Relaxed crystal structures

NbNi2Cu (I4/mmm), relaxed in r2SCAN:
{"group": "I4/mmm", "cell": {"a": 3.728, "c": 7.147}, "sites": [["Nb", "2a", 0, 0, 0], ["Cu", "2b", 0, 0, 0.5], ["Ni", "4d", 0, 0.5, 0.25]]}

Nb2Ni5Cu (P4/mmm), relaxed in r2SCAN:
{"group": "P4/mmm", "cell": {"a": 3.66, "c": 7.302}, "sites": [["Nb", "1a", 0, 0, 0], ["Cu", "1c", 0.5, 0.5, 0], ["Nb", "1d", 0.5, 0.5, 0.5], ["Ni", "1b", 0, 0, 0.5], ["Ni", "4i", 0, 0.5, 0.2492]]}

TaNb2Ni9 (I4/mmm), relaxed in r2SCAN:
{"group": "I4/mmm", "cell": {"a": 3.603, "c": 22.25}, "sites": [["Ta", "2a", 0, 0, 0], ["Nb", "4e", 0, 0, 0.3334], ["Ni", "2b", 0, 0, 0.5], ["Ni", "4e", 0, 0, 0.1665], ["Ni", "4d", 0, 0.5, 0.25], ["Ni", "8g", 0, 0.5, 0.0831]]}

Nb2Ni5Cu (Pmm2), relaxed in r2SCAN:
{"group": "Pmm2", "cell": {"a": 4.266, "b": 5.123, "c": 4.471}, "sites": [["Nb", "1a", 0, 0, 0.15], ["Nb", "1d", 0.5, 0.5, 0.8348], ["Cu", "1b", 0, 0.5, 0.1919], ["Ni", "1c", 0.5, 0, 0.8174], ["Ni", "2g", 0, 0.2487, 0.6637], ["Ni", "2h", 0.5, 0.248, 0.3339]]}

Nb2Ni5Cu (Pm), relaxed in r2SCAN:
{"group": "Pm", "cell": {"a": 5.033, "b": 4.283, "c": 4.532, "beta": 90.05}, "sites": [["Nb", "1a", 0, 0, 0.155], ["Nb", "1b", 0.5189, 0.5, 0.8653], ["Ni", "1a", 0.5064, 0, 0.1802], ["Ni", "1b", 0.0169, 0.5, 0.8317], ["Cu", "1a", 0.2642, 0, 0.6567], ["Ni", "1a", 0.7598, 0, 0.6632], ["Ni", "1b", 0.2576, 0.5, 0.3489], ["Ni", "1b", 0.76, 0.5, 0.3542]]}
